Relaxed structures: P63/mmc V2AlC(0001) on P-3m1 BaMg2Sb2(0001)

19 cells of V2AlC(0001) on 7 of BaMg2Sb2(0001), with [8-1-70] along [5-4-10]; the film is strained by +0.7% and +0.7% in the plane and −0.4% along its normal. The learned potential PET-MAD placed the film on the substrate, for up to three pairs of terminations. DFT then relaxed up to 6 Å on each side of the interface, with the rest of the substrate held and the rest of the film rigid, and the same atoms of each slab alone.

The interface (38 Al, 21 Ba, 38 C, 42 Mg, 42 Sb and 76 V atoms), relaxed in r2SCAN+rVV10:
257
Lattice="-2.3879 12.4081 0 -9.5518 -8.2721 0 0 0 48" pbc="T T F"
Mg -9.556 -2.755 6.503
Mg -4.78 -2.755 6.503
Mg -7.168 1.381 6.503
Mg -2.392 1.381 6.503
Mg -9.556 5.517 6.503
Mg -4.78 5.517 6.503
Mg -2.392 9.653 6.503
Sb -9.554 -5.514 7.036
Sb -7.166 -1.378 7.036
Sb -2.39 -1.378 7.036
Sb -9.554 2.758 7.036
Sb -4.778 2.758 7.036
Sb -7.166 6.894 7.036
Sb -2.39 6.894 7.036
Ba -9.55 -8.269 9.341
Ba -7.162 -4.133 9.341
Ba -9.55 0.003 9.341
Ba -4.774 0.003 9.341
Ba -7.162 4.139 9.341
Ba -2.387 4.139 9.341
Ba -4.774 8.275 9.341
Sb -9.552 -2.757 11.523
Sb -4.776 -2.757 11.523
Sb -7.164 1.379 11.523
Sb -2.388 1.379 11.523
Sb -9.552 5.515 11.523
Sb -4.776 5.515 11.523
Sb -2.388 9.651 11.523
Mg -9.552 -5.515 12.401
Mg -7.164 -1.379 12.401
Mg -2.388 -1.379 12.401
Mg -9.552 2.757 12.401
Mg -4.776 2.757 12.401
Mg -7.164 6.893 12.401
Mg -2.388 6.893 12.401
Mg -9.552 -2.757 14.419
Mg -4.776 -2.757 14.419
Mg -7.164 1.379 14.419
Mg -2.388 1.379 14.419
Mg -9.552 5.515 14.419
Mg -4.776 5.515 14.419
Mg -2.388 9.651 14.419
Sb -9.552 -5.515 15.296
Sb -7.164 -1.379 15.296
Sb -2.388 -1.379 15.296
Sb -9.552 2.757 15.296
Sb -4.776 2.757 15.296
Sb -7.164 6.893 15.296
Sb -2.388 6.893 15.296
Ba -7.164 -4.136 17.484
Ba -9.552 0 17.484
Ba -4.776 0 17.484
Ba 0 0 17.484
Ba -7.164 4.136 17.484
Ba -2.388 4.136 17.484
Ba -4.776 8.272 17.484
Sb -9.552 -2.757 19.672
Sb -4.776 -2.757 19.672
Sb -7.164 1.379 19.672
Sb -2.388 1.379 19.672
Sb -9.552 5.515 19.672
Sb -4.776 5.515 19.672
Sb -2.388 9.651 19.672
Mg -9.552 -5.515 20.55
Mg -7.164 -1.379 20.55
Mg -2.388 -1.379 20.55
Mg -9.552 2.757 20.55
Mg -4.776 2.757 20.55
Mg -7.164 6.893 20.55
Mg -2.388 6.893 20.55
Mg -9.552 -2.757 22.568
Mg -4.776 -2.757 22.568
Mg -7.164 1.379 22.568
Mg -2.388 1.379 22.568
Mg -9.552 5.515 22.568
Mg -4.776 5.515 22.568
Mg -2.388 9.651 22.568
Sb -9.552 -5.515 23.445
Sb -7.164 -1.379 23.445
Sb -2.388 -1.379 23.445
Sb -9.552 2.757 23.445
Sb -4.776 2.757 23.445
Sb -7.164 6.893 23.445
Sb -2.388 6.893 23.445
Ba -7.309 -4.281 25.511
Ba -11.747 4.069 25.512
Ba -7.199 4.334 25.514
Ba -4.772 -0.001 25.585
Ba -9.469 -0.183 25.739
Ba -2.573 4.142 25.749
Ba -4.656 8.424 25.753
Mg -9.945 -6.05 28.249
Sb -9.711 -3.188 28.161
Mg -8.877 2.631 28.248
Sb -9.528 5.492 28.245
Sb -5.03 5.856 28.164
Sb -1.927 9.678 28.163
Mg -6.971 -2.337 28.336
Sb -4.079 -2.174 28.264
Mg -1.649 -0.784 28.332
Sb -6.985 0.464 28.265
Sb -3.217 1.66 28.267
Mg -5.654 3.046 28.328
Mg -2.371 6.869 28.323
Mg -7.384 7.503 28.251
V -4.753 -0.032 30.338
V -8.16 -3.729 30.522
V -9.672 1.055 30.513
V -1.356 3.687 30.512
V -6.253 4.767 30.524
V -5.624 7.572 30.516
V -2.243 11.275 30.525
V -8.729 -6.594 30.603
V -5.387 -2.905 30.558
V -2.629 -2.027 30.605
V -10.266 -1.793 30.567
V -7.546 -0.876 30.609
V -1.949 0.859 30.559
V -6.925 1.953 30.557
V -4.091 2.812 30.606
V -9.025 3.946 30.608
V -3.523 5.62 30.569
V -8.449 6.693 30.603
V -2.862 8.484 30.567
C -9.285 -4.97 31.615
C -6.534 -4.1 31.648
C -8.646 -2.155 31.65
C -5.88 -1.257 31.58
C -3.131 -0.393 31.579
C -10.791 -0.179 31.621
C -0.343 0.464 31.648
C -5.251 1.557 31.579
C -10.153 2.651 31.616
C -7.391 3.543 31.647
C -1.864 5.27 31.624
C -6.766 6.362 31.619
C -3.998 7.222 31.624
C -3.361 10.068 31.649
C -3.761 -3.247 31.652
C -8.036 0.715 31.653
C -2.469 2.438 31.653
C -4.649 4.401 31.652
C -9.531 5.486 31.739
V -4.271 -1.599 32.736
V -6.354 0.333 32.734
V -3.641 1.172 32.736
V -7.657 -5.306 32.783
V -9.785 -3.375 32.766
V -7.016 -2.498 32.759
V -1.49 -0.756 32.756
V -9.161 -0.529 32.76
V -11.286 1.42 32.764
V -0.86 2.075 32.759
V -8.525 2.288 32.76
V -5.763 3.163 32.757
V -2.984 4.033 32.76
V -10.675 4.231 32.782
V -7.872 5.122 32.783
V -5.135 5.998 32.768
V -2.367 6.863 32.751
V -7.268 7.953 32.762
V -4.508 8.812 32.761
Al -8.778 -6.563 34.911
Al -8.15 -3.733 34.911
Al -5.385 -2.862 34.911
Al -2.62 -1.991 34.911
Al -10.286 -1.774 34.911
Al -7.521 -0.903 34.911
Al -4.756 -0.032 34.911
Al -1.991 0.838 34.911
Al -9.658 1.056 34.911
Al -6.893 1.927 34.911
Al -4.128 2.798 34.911
Al -1.363 3.668 34.911
Al -9.029 3.886 34.911
Al -6.264 4.757 34.911
Al -3.499 5.628 34.911
Al -8.401 6.716 34.911
Al -5.636 7.587 34.911
Al -2.871 8.457 34.911
Al -2.243 11.288 34.911
V -7.647 -5.328 37.053
V -9.784 -3.369 37.053
V -7.019 -2.498 37.053
V -4.254 -1.627 37.053
V -1.489 -0.757 37.053
V -9.155 -0.539 37.053
V -6.391 0.332 37.053
V -3.626 1.203 37.053
V -11.292 1.42 37.053
V -0.861 2.073 37.053
V -8.527 2.291 37.053
V -5.762 3.162 37.053
V -2.997 4.032 37.053
V -10.664 4.25 37.053
V -7.899 5.121 37.053
V -5.134 5.992 37.053
V -2.369 6.862 37.053
V -7.27 7.951 37.053
V -4.505 8.822 37.053
C -9.281 -4.965 38.177
C -6.516 -4.094 38.177
C -3.751 -3.223 38.177
C -8.653 -2.135 38.177
C -5.888 -1.264 38.177
C -3.123 -0.393 38.177
C -10.789 -0.176 38.177
C -0.358 0.478 38.177
C -8.024 0.695 38.177
C -5.259 1.566 38.177
C -2.494 2.437 38.177
C -10.161 2.655 38.177
C -7.396 3.525 38.177
C -4.631 4.396 38.177
C -1.866 5.267 38.177
C -9.533 5.484 38.177
C -6.768 6.355 38.177
C -4.003 7.226 38.177
C -3.374 10.056 38.177
V -8.777 -6.563 39.293
V -8.148 -3.733 39.293
V -5.383 -2.862 39.293
V -2.619 -1.991 39.293
V -10.285 -1.774 39.293
V -7.52 -0.903 39.293
V -4.755 -0.032 39.293
V -1.99 0.838 39.293
V -9.657 1.056 39.293
V -6.892 1.927 39.293
V -4.127 2.798 39.293
V -1.362 3.668 39.293
V -9.028 3.886 39.293
V -6.263 4.757 39.293
V -3.498 5.628 39.293
V -8.4 6.716 39.293
V -5.635 7.587 39.293
V -2.87 8.457 39.293
V -2.241 11.287 39.293
Al -7.641 -5.326 41.494
Al -9.777 -3.367 41.494
Al -7.013 -2.497 41.494
Al -4.248 -1.626 41.494
Al -1.483 -0.755 41.494
Al -9.149 -0.537 41.494
Al -6.384 0.333 41.494
Al -3.619 1.204 41.494
Al -11.286 1.422 41.494
Al -0.854 2.075 41.494
Al -8.521 2.293 41.494
Al -5.756 3.163 41.494
Al -2.991 4.034 41.494
Al -10.657 4.252 41.494
Al -7.892 5.122 41.494
Al -5.127 5.993 41.494
Al -2.362 6.864 41.494
Al -7.264 7.952 41.494
Al -4.499 8.823 41.494

The strained slab of P63/mmc V2AlC(0001) alone (38 Al, 38 C and 76 V atoms), relaxed in r2SCAN+rVV10:
152
Lattice="-2.3879 12.4081 0 -9.5518 -8.2721 0 0 0 24" pbc="T T F"
V -8.771 -6.576 6.536
V -8.142 -3.746 6.536
V -5.377 -2.875 6.536
V -2.612 -2.005 6.536
V -10.279 -1.787 6.536
V -7.514 -0.916 6.536
V -4.749 -0.045 6.536
V -1.984 0.825 6.536
V -9.65 1.043 6.536
V -6.885 1.914 6.536
V -4.12 2.785 6.536
V -1.355 3.655 6.536
V -9.022 3.873 6.536
V -6.257 4.744 6.536
V -3.492 5.614 6.536
V -8.393 6.703 6.536
V -5.628 7.574 6.536
V -2.864 8.444 6.536
V -2.235 11.274 6.536
C -9.271 -4.978 7.566
C -6.506 -4.107 7.566
C -3.741 -3.237 7.566
C -8.643 -2.148 7.566
C -5.878 -1.277 7.566
C -3.112 -0.407 7.566
C -10.779 -0.189 7.566
C -0.347 0.464 7.566
C -8.014 0.682 7.566
C -5.249 1.553 7.566
C -2.484 2.423 7.566
C -10.151 2.641 7.566
C -7.386 3.512 7.566
C -4.621 4.382 7.566
C -1.856 5.253 7.566
C -9.522 5.471 7.566
C -6.757 6.342 7.566
C -3.992 7.213 7.566
C -3.364 10.042 7.566
V -7.635 -5.338 8.711
V -9.771 -3.379 8.711
V -7.006 -2.508 8.711
V -4.241 -1.637 8.711
V -1.476 -0.767 8.711
V -9.143 -0.549 8.711
V -6.378 0.322 8.711
V -3.613 1.193 8.711
V -11.28 1.41 8.711
V -0.848 2.063 8.711
V -8.515 2.281 8.711
V -5.75 3.152 8.711
V -2.985 4.023 8.711
V -10.651 4.24 8.711
V -7.886 5.111 8.711
V -5.121 5.982 8.711
V -2.356 6.853 8.711
V -7.258 7.941 8.711
V -4.493 8.812 8.711
Al -8.768 -6.574 10.871
Al -8.14 -3.745 10.871
Al -5.375 -2.874 10.871
Al -2.61 -2.003 10.871
Al -10.276 -1.785 10.871
Al -7.511 -0.915 10.871
Al -4.746 -0.044 10.871
Al -1.981 0.827 10.871
Al -9.648 1.044 10.871
Al -6.883 1.915 10.871
Al -4.118 2.786 10.871
Al -1.353 3.657 10.871
Al -9.02 3.874 10.871
Al -6.255 4.745 10.871
Al -3.49 5.616 10.871
Al -8.391 6.704 10.871
Al -5.626 7.575 10.871
Al -2.861 8.446 10.871
Al -2.233 11.276 10.871
V -7.638 -5.34 13.013
V -9.774 -3.381 13.013
V -7.009 -2.51 13.013
V -4.244 -1.639 13.013
V -1.479 -0.768 13.013
V -9.146 -0.551 13.013
V -6.381 0.32 13.013
V -3.616 1.191 13.013
V -11.282 1.409 13.013
V -0.851 2.062 13.013
V -8.517 2.279 13.013
V -5.752 3.15 13.013
V -2.987 4.021 13.013
V -10.654 4.239 13.013
V -7.889 5.109 13.013
V -5.124 5.98 13.013
V -2.359 6.851 13.013
V -7.261 7.939 13.013
V -4.495 8.81 13.013
C -9.271 -4.976 14.137
C -6.506 -4.106 14.137
C -3.741 -3.235 14.137
C -8.643 -2.146 14.137
C -5.878 -1.276 14.137
C -3.113 -0.405 14.137
C -10.78 -0.187 14.137
C -0.348 0.466 14.137
C -8.014 0.684 14.137
C -5.25 1.554 14.137
C -2.485 2.425 14.137
C -10.151 2.643 14.137
C -7.386 3.513 14.137
C -4.621 4.384 14.137
C -1.856 5.255 14.137
C -9.523 5.473 14.137
C -6.758 6.343 14.137
C -3.993 7.214 14.137
C -3.364 10.044 14.137
V -8.767 -6.574 15.253
V -8.139 -3.745 15.253
V -5.374 -2.874 15.253
V -2.609 -2.003 15.253
V -10.275 -1.785 15.253
V -7.51 -0.915 15.253
V -4.745 -0.044 15.253
V -1.98 0.827 15.253
V -9.647 1.044 15.253
V -6.882 1.915 15.253
V -4.117 2.786 15.253
V -1.352 3.657 15.253
V -9.018 3.874 15.253
V -6.253 4.745 15.253
V -3.488 5.616 15.253
V -8.39 6.704 15.253
V -5.625 7.575 15.253
V -2.86 8.446 15.253
V -2.232 11.276 15.253
Al -7.631 -5.338 17.453
Al -9.768 -3.379 17.453
Al -7.003 -2.508 17.453
Al -4.238 -1.637 17.453
Al -1.473 -0.767 17.453
Al -9.139 -0.549 17.453
Al -6.374 0.322 17.453
Al -3.609 1.192 17.453
Al -11.276 1.41 17.453
Al -0.844 2.063 17.453
Al -8.511 2.281 17.453
Al -5.746 3.152 17.453
Al -2.981 4.022 17.453
Al -10.648 4.24 17.453
Al -7.883 5.111 17.453
Al -5.117 5.982 17.453
Al -2.352 6.852 17.453
Al -7.254 7.941 17.453
Al -4.489 8.812 17.453
